Relaxed point defects in C3F4 (Pbcn)

Each is one defect in a periodic cell, named by the atoms that it adds and removes. Nearby atoms may have rearranged, and its site needn't be the most stable one. Unless it was free, the lattice is the bulk crystal's, which may come from another functional.

One interstitial H atom (C48F64H, charge -1), loosely relaxed in r2SCAN+rVV10:
113
Lattice="-7.9676 0 8.0402 7.9676 0 8.0402 -7.9676 9.9091 0" pbc="T T T"
F -6.856 7.37 0.98
C -4.477 4.375 1.602
C -3.974 3.072 2.002
C -0.715 1.289 2.059
C -9.209 9.788 2.08
C -3.564 4.363 2.534
F -4.763 7.08 2.845
F -1.16 2.131 3.011
F -8.398 9.135 3.02
F -2.786 5.011 3.375
F -2.768 0.085 3.792
F 1.201 2.593 4.621
F 2.589 0.092 4.676
F -6.692 2.548 4.736
F -6.766 7.541 4.735
F -5.308 5.074 4.838
F -0.802 5.404 5.245
F -3.274 2.965 5.327
F -3.255 7.854 5.256
F -8.582 5.398 5.403
C 3.412 0.744 5.472
C 0.418 3.235 5.453
F -0.6 0.513 5.559
C -4.455 0.77 5.553
C -7.483 3.175 5.574
C -4.497 5.736 5.637
F -11.132 7.915 5.561
C -7.501 8.178 5.621
C 3.871 2.031 5.947
C -0.011 4.526 5.959
C -4.038 2.067 6.051
C -7.896 4.45 6.135
C -4.024 7.037 6.069
C -7.846 9.459 6.21
C 4.397 0.734 6.33
C -0.359 8.081 6.307
C -8.461 3.152 6.441
C -0.466 3.227 6.417
C -3.568 0.784 6.512
C -3.565 5.744 6.551
C -8.378 8.159 6.588
F 0.801 5.359 6.71
F -4.865 2.897 6.811
F 3.145 2.863 6.773
F -4.773 7.918 6.81
F 5.297 0.086 7.021
F 0.997 0.266 7.007
F -7.132 5.195 7.004
F -12.795 7.736 6.951
F -1.154 7.404 7.095
F -2.775 0.136 7.34
F -1.226 2.571 7.262
F -10.737 4.931 7.324
F -2.76 5.083 7.349
F -9.164 7.477 7.392
H -7.38 0.931 8.479
F 1.314 2.414 8.722
F -13.306 9.759 8.708
F 3.245 0.158 8.828
F 2.694 5.042 8.83
F -5.25 5.008 8.922
F -6.628 7.393 8.884
F -0.874 9.199 8.918
F -3.314 2.09 9.147
C -7.722 1.606 9.243
F 4.795 2.326 9.216
F -7.122 2.814 9.211
F -0.716 4.403 9.237
F -8.656 9.499 9.225
F -11.2 7.042 9.334
F -2.892 7.073 9.305
F -8.896 4.755 9.372
C 0.539 1.739 9.534
C -12.489 9.165 9.542
C -4.463 4.254 9.65
C -3.812 9.384 9.575
C -7.507 6.816 9.666
C 0.35 6.594 9.761
C 0.095 0.435 9.996
C -4.042 2.908 9.994
C -0.012 5.237 10.088
C -8.089 5.564 10.139
C -11.989 7.907 10.065
C -3.454 8.182 10.067
C -2.706 9.459 10.394
C -0.386 1.722 10.456
C -3.517 4.142 10.543
C -8.472 6.901 10.54
C -11.56 9.236 10.457
F -4.82 2.023 10.713
C -0.566 6.433 10.682
F 3.259 2.17 10.768
F 0.817 4.369 10.787
F -7.104 9.497 10.752
F -7.416 4.706 10.974
F -4.106 7.402 11.075
F -2.805 0.046 11.221
F -1.205 2.364 11.261
F -9.263 7.626 11.305
F -2.668 4.686 11.378
F -1.396 6.901 11.57
F -5.136 5.144 12.687
F -6.537 7.475 12.666
F 2.739 0.116 12.768
F -0.733 0.274 13.049
F -3.386 2.916 13.19
C -7.379 8.106 13.447
C -4.382 5.736 13.585
C -7.916 9.383 13.853
C -3.967 6.99 14.197
F 0.779 0.385 14.605
C -3.523 5.657 14.565
F -1.399 2.489 15.157

One interstitial H atom (C48F64H, atomic moments summing to 0.7 μB), loosely relaxed in r2SCAN+rVV10:
113
Lattice="-7.9676 0 8.0402 7.9676 0 8.0402 -7.9676 9.9091 0" pbc="T T T"
C -4.496 4.238 1.581
C 0.001 1.502 1.801
F -8.963 9.255 1.819
F -1.145 2.193 1.962
C -4.196 2.879 1.98
C -0.075 0.183 2.345
C -3.564 4.089 2.484
F -6.888 9.447 2.558
F -4.706 6.979 2.879
F -2.694 4.616 3.314
F -2.973 0.136 3.365
F -9.173 7.203 3.44
F 1.139 2.577 4.612
F 2.707 0.075 4.767
F -6.728 2.56 4.797
F -5.235 5.04 4.801
F -6.68 7.539 4.816
F -0.819 0.371 5.261
F -3.282 2.87 5.268
F -8.664 5.438 5.315
F -0.802 5.435 5.28
F -11.189 7.841 5.27
F -3.221 7.864 5.305
C 0.367 3.231 5.449
C -4.489 0.72 5.638
C 3.481 0.756 5.583
C -7.532 3.233 5.589
C -4.431 5.699 5.603
C -7.493 8.184 5.623
C 3.916 2.067 6.029
C -0.04 4.522 5.982
C -4.011 2.019 6.073
C -7.946 4.535 6.077
C -3.976 6.997 6.073
C -7.995 9.475 6.056
C -0.526 3.222 6.403
C -3.526 0.728 6.52
C 4.391 0.784 6.521
C -8.478 3.248 6.488
C -3.501 5.701 6.521
C -8.42 8.174 6.544
C -0.482 8.192 6.566
F 0.712 0.461 6.803
F 3.122 2.928 6.757
F 0.77 5.319 6.77
F -12.731 7.807 6.801
F -4.752 2.867 6.878
F -7.161 5.342 6.875
F -4.739 7.84 6.855
F -1.303 2.56 7.23
F -2.688 0.078 7.297
F 5.195 0.148 7.342
F -10.739 4.991 7.259
F -2.697 5.047 7.329
F -9.208 7.508 7.356
F -1.275 7.55 7.395
F -13.013 9.604 8.634
F 1.16 2.414 8.712
F -6.892 3.247 8.71
F -5.336 9.727 8.744
F 2.744 5.011 8.843
F 1.203 7.308 8.827
F -5.058 5.044 8.91
F -6.647 7.332 8.88
H -6.016 1.435 9.018
C -6.911 2.001 9.199
F 4.37 1.975 9.175
F -3.136 2.126 9.277
F -0.786 4.48 9.319
F -8.985 4.818 9.281
F -8.737 9.475 9.315
F -3.11 7.125 9.441
F -11.04 6.869 9.486
C -12.271 9.021 9.549
C 0.408 1.747 9.556
C -4.529 9.169 9.616
C -4.296 4.308 9.682
C 0.445 6.619 9.652
C -7.497 6.748 9.696
C 0.001 0.446 10.054
C -3.861 2.978 10.091
C 0.009 5.307 10.089
C -8.132 5.505 10.104
C -11.852 7.768 10.142
C -3.978 7.936 10.148
C -0.476 1.732 10.517
C -11.425 9.103 10.54
C -3.374 4.24 10.604
C -0.438 6.584 10.616
C -8.42 6.832 10.614
C -3.661 9.285 10.585
F 2.935 2.093 10.792
F 0.801 4.43 10.802
F -7.16 9.532 10.815
F -4.625 2.111 10.851
F -7.507 4.55 10.875
F -4.703 7.05 10.923
F -1.255 2.375 11.358
F -2.567 4.84 11.447
F -9.163 7.55 11.429
F -10.701 9.832 11.355
F -5.272 5.049 12.738
F 2.657 0.06 12.896
F -6.724 7.512 12.884
F -0.809 0.393 13.312
F -3.275 2.906 13.293
C -4.47 5.688 13.56
C -7.525 8.176 13.683
C -3.999 6.971 14.05
C -8.004 9.479 14.104
C -3.553 5.664 14.489
F 0.732 0.438 14.859
F -1.342 2.604 15.312

B in place of one C atom (BC47F64, charge +1), loosely relaxed in r2SCAN+rVV10:
112
Lattice="-7.9676 0 8.0402 7.9676 0 8.0402 -7.9676 9.9091 0" pbc="T T T"
F -8.23 9.373 1.054
C -4.513 4.164 1.534
B 0.22 0.336 1.927
C -4 2.894 2.021
C -0.509 2.77 2.086
C -3.6 4.218 2.465
F -4.793 6.98 2.815
F -7.405 9.787 3.115
F -1.242 2.605 3.173
F -2.813 4.931 3.247
F -10.53 9.764 3.182
F -6.689 2.603 4.712
F -6.794 7.594 4.72
F 2.72 0.05 4.827
F 1.245 2.514 4.794
F -5.285 5.062 4.764
F -3.189 2.858 5.238
F -0.763 5.329 5.168
F -8.714 5.421 5.235
F -3.207 7.836 5.233
F -11.134 7.83 5.29
F -0.879 0.476 5.362
C -4.445 0.723 5.541
C -7.513 3.244 5.506
C -7.587 8.231 5.549
C 3.542 0.718 5.604
C 0.437 3.182 5.586
C -4.469 5.707 5.563
C -3.987 2.024 6
C 4.011 2.023 6.038
C -7.99 4.525 5.995
C -0.02 4.49 6.006
C -3.983 6.997 6.016
C -8.045 9.516 6.062
C -8.474 3.22 6.389
C -3.559 0.729 6.502
C 4.498 0.734 6.493
C -0.505 3.212 6.491
C -3.533 5.698 6.476
C -8.477 8.204 6.504
C -0.442 8.151 6.464
F -4.764 2.896 6.737
F 0.72 0.43 6.836
F 3.276 2.883 6.83
F -7.258 5.346 6.846
F 0.723 5.372 6.757
F -12.672 7.847 6.829
F -4.729 7.867 6.792
F 5.327 0.088 7.285
F -1.313 2.585 7.309
F -2.729 5.038 7.278
F -1.237 7.52 7.293
F -2.798 0.074 7.35
F -9.215 7.516 7.354
F -10.54 5.126 7.465
F -6.953 2.223 8.51
F 2.65 4.776 8.739
F 1.316 7.184 8.733
F -6.752 7.437 8.655
F 1.248 2.326 8.762
F -5.303 4.81 8.77
F -5.165 9.858 8.76
F -13.416 9.785 8.867
F -3.26 6.958 9.24
F -3.275 1.974 9.256
F 4.785 2.077 9.299
F -0.785 4.441 9.266
F -11.272 7.031 9.27
F -8.747 9.424 9.27
C -4.469 4.143 9.549
C 0.485 6.567 9.544
C 0.456 1.673 9.574
C -7.686 1.849 9.593
F -8.643 3.988 9.599
C -7.341 6.888 9.638
C -12.554 9.14 9.629
C -4.367 9.179 9.551
C -0.007 0.384 10.03
C -4.02 2.845 10.015
C -0.011 5.292 10.029
C -3.953 7.866 10.004
C -12.046 7.854 10.067
C -0.466 1.669 10.503
C -3.538 4.146 10.467
C -0.452 6.609 10.454
C -3.421 9.14 10.452
C -11.598 9.164 10.517
C -7.359 5.907 10.6
C -8.326 6.878 10.597
F -4.805 2.023 10.798
F 3.243 2.012 10.829
F 0.729 4.444 10.826
F -4.774 7.054 10.794
F -7.193 9.413 10.788
F -6.799 4.909 11.157
F -1.251 7.306 11.231
F -9.323 7.418 11.171
F -1.271 2.314 11.308
F -2.738 4.804 11.27
F -10.782 9.833 11.295
F 2.759 0.053 12.746
F -6.647 7.427 12.828
F -5.083 4.935 12.97
F -0.776 0.305 13.144
F -3.226 2.868 13.268
C -7.472 8.121 13.597
C -4.307 5.657 13.747
C -7.96 9.434 13.969
C -3.899 6.992 14.145
F 0.754 0.425 14.682
C -3.387 5.733 14.669
F -1.337 2.55 15.197

B in place of one C atom (BC47F64, charge +3), loosely relaxed in r2SCAN+rVV10:
112
Lattice="-7.9676 0 8.0402 7.9676 0 8.0402 -7.9676 9.9091 0" pbc="T T T"
F -8.575 9.717 0.969
C -4.426 4.179 1.582
C -3.929 2.883 2.047
B -0.204 0.274 2.128
C -0.285 1.809 2.503
C -3.502 4.194 2.513
F -4.727 7.023 2.838
F -7.574 9.378 2.982
F -10.442 9.812 3.169
F -2.682 4.868 3.296
F -1.04 2.222 3.523
F 2.687 0.019 4.789
F 1.341 2.507 4.832
F -6.664 2.557 4.774
F -5.192 5.011 4.785
F -6.728 7.466 4.803
F -0.705 5.296 5.202
F -11.222 7.828 5.218
F -3.182 2.871 5.337
F -8.687 5.346 5.3
F -3.197 7.833 5.303
F -0.727 0.409 5.371
C -4.401 0.718 5.567
C 3.496 0.687 5.573
C -7.456 3.196 5.591
C 0.527 3.175 5.612
C -4.401 5.669 5.589
C -7.534 8.116 5.602
C 3.961 1.998 6.019
C 0.043 4.487 6.03
C -3.968 2.017 6.076
C -7.936 4.49 6.063
C -3.954 6.975 6.068
C -7.975 9.415 6.114
C -3.509 0.709 6.536
C 4.448 0.699 6.481
C -8.393 3.184 6.511
C -0.428 3.188 6.519
C -3.468 5.674 6.519
C -8.496 8.112 6.49
C -0.36 8.206 6.533
F -4.772 2.828 6.844
F 3.205 2.836 6.801
F 0.783 5.352 6.792
F -12.769 7.805 6.752
F -4.732 7.803 6.842
F 0.767 0.291 6.937
F -7.181 5.327 6.879
F -10.865 4.908 7.105
F -9.343 7.439 7.247
F 5.264 0.052 7.269
F -9.19 2.529 7.323
F -1.228 2.542 7.318
F -2.663 5.022 7.315
F -1.148 7.548 7.343
F -2.747 0.039 7.359
F 1.275 2.36 8.774
F 2.748 4.821 8.807
F -5.154 4.965 8.791
F -5.127 9.873 8.8
F -6.764 2.597 8.903
F -9.161 5.03 8.908
F 1.276 7.305 8.854
F -6.596 7.498 8.934
F -13.372 9.82 8.894
F -3.159 7.009 9.236
F -3.252 2.034 9.268
F 4.85 2.077 9.313
F -0.706 4.449 9.271
F -11.177 7.1 9.315
F -8.743 9.474 9.326
C -8.593 6.023 9.472
C -7.604 6.971 9.497
C 0.477 1.72 9.588
C -4.366 4.254 9.567
C 0.482 6.611 9.629
C -4.314 9.201 9.573
C -12.514 9.19 9.659
C -7.477 2.772 9.976
C -3.974 2.923 10.018
C -3.869 7.883 10.024
C 0.016 0.435 10.075
C 0.036 5.29 10.064
C -11.988 7.908 10.107
C -0.444 1.732 10.526
F -7.364 3.976 10.492
C -3.457 4.195 10.512
C -0.462 6.574 10.547
C -8.59 6.976 10.461
C -3.349 9.17 10.457
C -11.564 9.225 10.564
F 3.303 2.009 10.843
F -4.817 2.123 10.771
F 0.807 4.45 10.829
F -4.641 7.069 10.823
F -7.177 9.492 10.841
F -1.232 2.389 11.336
F -1.285 7.2 11.348
F -2.662 4.798 11.353
F -10.773 9.905 11.356
F -9.166 7.505 11.462
F -5.379 5.112 12.596
F -6.701 7.533 12.748
F 2.815 0.067 12.761
F -0.712 0.415 13.313
F -3.268 2.834 13.26
C -4.575 5.72 13.437
C -7.431 8.2 13.613
C -4.064 6.981 13.974
C -7.876 9.508 14.077
C -3.658 5.637 14.372
F 0.886 0.456 14.794

B in place of one C atom (BC47F64, atomic moments summing to 0.6 μB), loosely relaxed in r2SCAN+rVV10:
112
Lattice="-7.9676 0 8.0402 7.9676 0 8.0402 -7.9676 9.9091 0" pbc="T T T"
F -6.759 7.418 0.852
F 0.679 0.37 1.199
C -4.467 4.162 1.556
C -4.012 2.852 1.977
C -0.037 0.738 2.244
C -0.53 1.968 2.367
C -3.542 4.132 2.478
F -4.768 6.981 2.777
F -8.144 9.613 3.055
F -2.734 4.764 3.295
F -10.75 9.842 3.266
F -1.332 2.227 3.437
F -6.646 2.606 4.596
F 2.656 0.061 4.72
F -5.235 5.048 4.749
F -6.796 7.577 4.732
F 1.205 2.531 4.849
F -8.755 5.369 5.139
F -3.289 2.941 5.322
F -0.767 5.4 5.335
F -11.185 7.825 5.295
F -3.214 7.864 5.252
C -7.501 3.221 5.38
F -0.795 0.471 5.484
C 3.464 0.719 5.522
C -4.406 0.724 5.556
C 0.42 3.221 5.642
C -4.433 5.706 5.553
C -7.558 8.196 5.608
C -8 4.486 5.889
C 3.929 2.017 5.981
C -3.978 7.003 6.017
C -4.017 2.028 6.06
C -0.01 4.532 6.101
C -7.983 9.472 6.159
C -8.466 3.162 6.253
C 4.404 0.72 6.43
C -3.492 0.742 6.488
C -3.509 5.71 6.477
C -0.376 8.307 6.534
C -0.502 3.25 6.567
C -8.448 8.155 6.564
F -7.278 5.307 6.727
F -4.835 2.812 6.846
F 3.19 2.869 6.773
F -4.752 7.85 6.789
F 0.804 0.357 6.938
F 0.779 5.377 6.859
F -12.679 7.751 6.87
F 5.221 0.066 7.225
F -2.684 0.097 7.298
F -10.618 4.977 7.276
F -2.714 5.06 7.295
F -1.311 2.613 7.382
F -9.231 7.464 7.36
F -1.163 7.711 7.404
F -7.121 3.009 8.612
F -12.976 9.699 8.599
F -5.166 4.893 8.694
F -6.77 7.161 8.721
F 1.275 2.336 8.766
F 2.714 4.846 8.795
F -5.287 9.722 8.755
F -3.315 1.961 9.249
F 4.708 2.022 9.206
F -9.057 4.087 9.192
F -0.742 4.525 9.245
F -3.107 7.027 9.227
F -8.671 9.393 9.277
B -8.18 3.108 9.413
F -11.129 6.857 9.354
C -4.445 4.172 9.521
C -12.277 9.057 9.498
C 0.473 1.671 9.564
C -4.448 9.105 9.552
C 0.417 6.699 9.657
C -7.348 6.627 9.767
C 0.029 0.373 10.04
C -4.072 2.847 9.991
C -11.897 7.768 10.049
C -3.911 7.835 10.007
C -0.015 5.371 10.056
C -0.475 1.666 10.462
C -3.555 4.117 10.475
C -11.42 9.07 10.483
C -3.53 9.152 10.481
C -0.529 6.633 10.557
F -4.906 2.031 10.725
C -8.262 6.662 10.713
F 3.198 1.971 10.764
F 0.76 4.512 10.807
F -4.618 6.945 10.79
F -7.168 9.459 10.841
F -7.215 4.333 10.907
C -7.171 5.757 10.891
F -1.309 2.323 11.235
F -2.739 4.733 11.3
F -9.255 7.263 11.318
F -10.651 9.749 11.305
F -1.375 7.228 11.366
F 2.793 0.049 12.771
F -5.208 4.98 12.824
F -6.582 7.546 12.924
F -0.746 0.397 13.138
F -3.294 2.864 13.226
C -4.399 5.642 13.619
C -7.413 8.245 13.66
C -7.914 9.566 13.985
C -3.949 6.937 14.098
C -3.46 5.64 14.526
F 0.806 0.599 14.648
F -1.308 2.445 15.045

B in place of one C atom (BC47F64, charge +2, atomic moments summing to 0.7 μB), loosely relaxed in r2SCAN+rVV10:
112
Lattice="-7.9676 0 8.0402 7.9676 0 8.0402 -7.9676 9.9091 0" pbc="T T T"
F -8.688 9.711 0.989
C -4.423 4.169 1.581
B -0.259 0.254 2.13
C -3.924 2.884 2.061
C -0.274 1.803 2.477
C -3.505 4.198 2.511
F -4.714 6.988 2.827
F -7.606 9.359 2.968
F -10.45 9.788 3.205
F -2.687 4.883 3.293
F -1.029 2.278 3.467
F 2.667 0.063 4.791
F 1.342 2.515 4.848
F -6.659 2.584 4.777
F -5.223 5.033 4.798
F -6.731 7.497 4.788
F -0.686 5.32 5.182
F -11.231 7.856 5.214
F -3.175 2.894 5.313
F -8.698 5.366 5.312
F -3.223 7.858 5.277
F -0.718 0.443 5.38
C -4.408 0.74 5.56
C 3.49 0.72 5.576
C -7.46 3.215 5.592
C 0.525 3.193 5.623
C -4.419 5.693 5.594
C -7.535 8.142 5.595
C 3.969 2.019 6.026
C 0.049 4.506 6.028
C -3.96 2.035 6.054
C -7.949 4.502 6.069
C -3.966 6.995 6.057
C -7.968 9.436 6.117
C -3.514 0.73 6.519
C 4.444 0.716 6.473
C -8.395 3.193 6.51
C -0.434 3.217 6.519
C -3.475 5.701 6.504
C -8.486 8.134 6.49
C -0.387 8.205 6.503
F -4.749 2.872 6.819
F 3.228 2.867 6.819
F 0.779 5.385 6.786
F -12.769 7.839 6.75
F -4.732 7.834 6.841
F 0.778 0.308 6.942
F -7.203 5.345 6.894
F -10.835 4.964 7.142
F -2.751 0.061 7.349
F 5.259 0.058 7.258
F -9.184 2.528 7.327
F -1.247 2.581 7.317
F -2.654 5.053 7.294
F -9.317 7.456 7.266
F -1.175 7.546 7.318
F 1.284 2.328 8.789
F 2.743 4.8 8.801
F -5.153 4.926 8.796
F 1.255 7.306 8.836
F -5.126 9.878 8.824
F -6.666 2.435 8.916
F -6.636 7.48 8.919
F -13.383 9.779 8.876
F -9.111 4.921 8.989
F -3.171 7.006 9.239
F -3.213 2.03 9.275
F 4.861 2.06 9.343
F -0.715 4.445 9.267
F -11.167 7.069 9.308
F -8.743 9.439 9.323
C -8.58 5.956 9.515
C -7.626 6.939 9.501
C 0.478 1.691 9.599
C -4.352 4.234 9.581
C 0.467 6.609 9.621
C -12.517 9.157 9.644
C -4.319 9.196 9.598
C -7.379 2.705 9.968
C -3.937 2.915 10.032
C -3.881 7.874 10.035
C 0.011 0.41 10.078
C 0.028 5.292 10.06
C -11.986 7.884 10.095
F -7.182 3.911 10.443
C -0.445 1.704 10.528
C -3.439 4.193 10.516
C -0.47 6.572 10.536
C -8.611 6.945 10.465
C -11.569 9.202 10.544
C -3.361 9.152 10.484
F -4.758 2.096 10.799
F 0.801 4.453 10.83
F -4.66 7.048 10.82
F -7.192 9.45 10.844
F 3.311 2.01 10.864
F -1.236 2.362 11.338
F -2.64 4.81 11.347
F -1.296 7.201 11.34
F -10.776 9.886 11.334
F -9.2 7.494 11.446
F -5.371 5.112 12.635
F -6.712 7.534 12.736
F 2.793 0.091 12.76
F -0.736 0.423 13.291
F -3.257 2.862 13.27
C -4.562 5.733 13.467
C -7.456 8.203 13.592
C -4.062 7.002 13.983
C -7.906 9.505 14.055
C -3.644 5.671 14.394
F 0.847 0.458 14.787

B in place of one C atom (BC47F64, charge -1), loosely relaxed in r2SCAN+rVV10:
112
Lattice="-7.9676 0 8.0402 7.9676 0 8.0402 -7.9676 9.9091 0" pbc="T T T"
F -6.762 7.343 0.899
F -7.752 9.902 0.94
C -4.401 4.154 1.517
C -3.985 2.829 1.917
C -0.21 0.492 2.102
C -0.469 1.773 2.307
C -3.438 4.087 2.398
F -4.784 7.001 2.814
F -8.309 9.386 2.978
F -2.601 4.685 3.206
F -2.847 0.023 3.303
F -1.052 2.075 3.517
F -6.614 2.628 4.617
F 2.544 0.093 4.729
F -5.206 5.036 4.734
F 1.294 2.732 4.773
F -6.802 7.526 4.767
F -8.719 5.39 5.188
F -3.166 2.943 5.299
F -3.249 7.875 5.288
C -7.488 3.227 5.402
F -0.89 5.464 5.39
F -11.088 7.892 5.382
F -0.806 0.407 5.505
C 3.378 0.743 5.512
C -4.379 0.79 5.599
C 0.452 3.348 5.561
C -4.432 5.701 5.56
C -7.549 8.156 5.65
C -7.984 4.472 5.938
C 3.871 2.032 5.964
C -4.009 7.002 6.041
C -3.944 2.095 6.062
C -0.055 4.611 6.074
C -8.48 3.144 6.244
C -7.975 9.437 6.184
C 4.349 0.727 6.385
C -3.485 0.804 6.55
C -0.46 3.286 6.494
C -3.534 5.713 6.509
C -0.317 8.345 6.513
C -8.417 8.125 6.625
F -4.738 2.942 6.798
F 3.172 2.885 6.792
F -7.279 5.278 6.802
F -4.809 7.837 6.8
F 0.819 0.347 6.935
F 0.712 5.456 6.866
F -12.564 7.827 6.978
F 5.189 0.056 7.141
F -1.22 2.575 7.303
F -2.754 5.071 7.345
F -2.712 0.151 7.388
F -10.526 5.029 7.353
F -9.189 7.451 7.443
F -1.106 7.743 7.376
F -7.135 2.635 8.393
F 1.248 2.386 8.748
F -5.252 4.877 8.734
F -13.169 9.775 8.727
F 2.762 4.866 8.794
F -6.798 7.149 8.786
F -5.316 9.72 8.768
F 4.647 1.953 9.131
F -8.968 3.882 9.089
F -3.324 2.012 9.217
F -0.756 4.46 9.225
F -2.99 7.152 9.171
F -11.238 6.934 9.297
F -8.665 9.435 9.295
B -7.908 3.038 9.496
C 0.457 1.722 9.557
C -4.545 4.165 9.572
C -12.406 9.117 9.559
C -4.444 9.134 9.557
C 0.391 6.627 9.68
C -7.389 6.758 9.894
C 0.033 0.424 10.047
C -4.11 2.847 10.007
C -3.836 7.887 9.983
C -0.038 5.296 10.055
C -11.973 7.818 10.052
F -7.094 3.764 10.389
C -0.483 1.712 10.464
C -3.635 4.117 10.508
C -11.491 9.114 10.491
C -3.535 9.216 10.491
C -0.566 6.544 10.569
F -4.869 1.964 10.736
F 3.199 1.996 10.746
F -4.476 6.944 10.745
F 0.742 4.438 10.805
C -8.355 6.778 10.777
F -7.144 9.529 10.847
C -7.17 6.107 11.122
F -1.321 2.36 11.238
F -2.8 4.734 11.321
F -9.488 7.212 11.283
F -10.684 9.78 11.287
F -1.424 7.106 11.383
F 2.82 0.12 12.812
F -5.13 5.066 12.928
F -0.714 0.371 13.042
F -6.363 7.649 13.057
F -3.379 2.878 13.19
C -4.313 5.714 13.712
C -7.302 8.3 13.693
C -7.881 9.603 13.944
C -3.849 7.002 14.194
F 0.784 0.679 14.586
C -3.365 5.704 14.612
F -1.384 2.413 14.927

N in place of one C atom (C47F64N, charge +1), loosely relaxed in r2SCAN+rVV10:
112
Lattice="-7.9685 0 8.0402 7.9685 0 8.0402 -7.9685 9.9079 0" pbc="T T T"
F -8.618 9.737 1.142
C -4.454 4.177 1.594
N 0.596 1.711 2.092
C -3.968 2.895 2.069
C -0.072 0.406 2.226
C -3.473 4.2 2.457
F -4.659 7.004 2.716
C -0.468 1.628 2.773
F -7.384 9.337 2.888
F -2.622 4.867 3.2
F -10.685 9.709 3.283
F -1.249 2.423 3.448
F -4.967 5.085 4.635
F -6.441 7.773 4.677
F 2.679 0.167 4.751
F 1.279 2.6 4.839
F -7.556 5.583 4.895
F -11.231 7.775 5.22
F -0.717 0.465 5.319
F -0.843 5.318 5.327
F -3.112 7.936 5.32
F -2.972 2.856 5.4
C -8.312 4.7 5.434
C -4.269 5.751 5.53
C -7.314 8.306 5.5
C -4.318 0.771 5.593
C 3.48 0.819 5.553
C 0.479 3.237 5.666
F -6.481 3.318 5.797
C 3.908 2.117 6.026
C -7.761 3.58 5.995
C -3.888 7.053 6.04
C -3.746 1.989 6.146
C -0.034 4.516 6.107
C -7.889 9.52 6.055
C 4.433 0.829 6.446
C -0.47 8.135 6.439
C -8.272 8.156 6.377
C -3.374 0.63 6.486
C -3.426 5.761 6.528
C -0.425 3.21 6.608
F -12.865 7.993 6.632
F 3.156 2.931 6.843
F 0.708 5.422 6.845
F -4.721 7.878 6.774
F 0.759 0.44 6.912
F -14.716 9.889 6.88
C -8.394 2.816 6.96
F -4.391 2.818 7.038
F -9.036 7.335 7.077
F 5.297 0.196 7.21
F -10.592 9.769 7.243
F -1.276 7.567 7.304
F -1.18 2.526 7.434
F -2.668 5.116 7.377
F -11.017 5.14 7.483
F -7.729 2.028 7.679
F -5.401 4.575 8.716
F -6.67 7.284 8.689
F 1.278 7.322 8.767
F -5.238 9.831 8.779
F 1.303 2.348 8.886
F 2.664 4.811 8.863
F -5.219 0.063 8.967
F -8.643 4.455 9.135
F -0.81 4.524 9.175
F -3.303 6.961 9.233
F -11.171 7.143 9.158
F 4.734 2.015 9.325
F -8.735 9.494 9.32
F -3.104 2.001 9.392
C -7.494 6.638 9.487
C 0.468 6.645 9.54
C -4.531 4.043 9.551
C -4.464 9.138 9.581
C 0.511 1.689 9.696
C -12.369 9.258 9.7
C -7.937 5.345 9.963
C -0.033 5.341 9.95
C -4.044 7.819 10.021
C -11.895 7.928 10.033
C 0.024 0.386 10.116
C -3.94 2.831 10.106
C -3.593 4.198 10.445
C -8.457 6.636 10.37
C -0.466 6.63 10.455
C -3.544 9.092 10.508
C -0.392 1.677 10.64
C -11.412 9.179 10.586
F 0.711 4.444 10.716
F -7.223 4.52 10.785
F -4.835 6.972 10.771
F -7.187 9.394 10.837
F 3.278 2.071 10.943
F -4.594 1.988 10.968
F -2.829 4.975 11.186
F -9.279 7.277 11.161
F -1.253 7.26 11.304
F -10.576 9.768 11.413
F -1.16 2.339 11.489
F -6.909 7.339 12.624
F 2.777 0.242 12.806
F -5.372 5.047 12.8
F -3.353 3.012 13.276
F -0.348 0.555 13.53
F -1.586 4.996 13.469
C -7.587 8.052 13.489
C -4.635 5.732 13.639
C -4.139 7.041 14.039
C -7.719 9.34 14.13
C -3.797 5.769 14.64
F -1.667 2.899 15.269
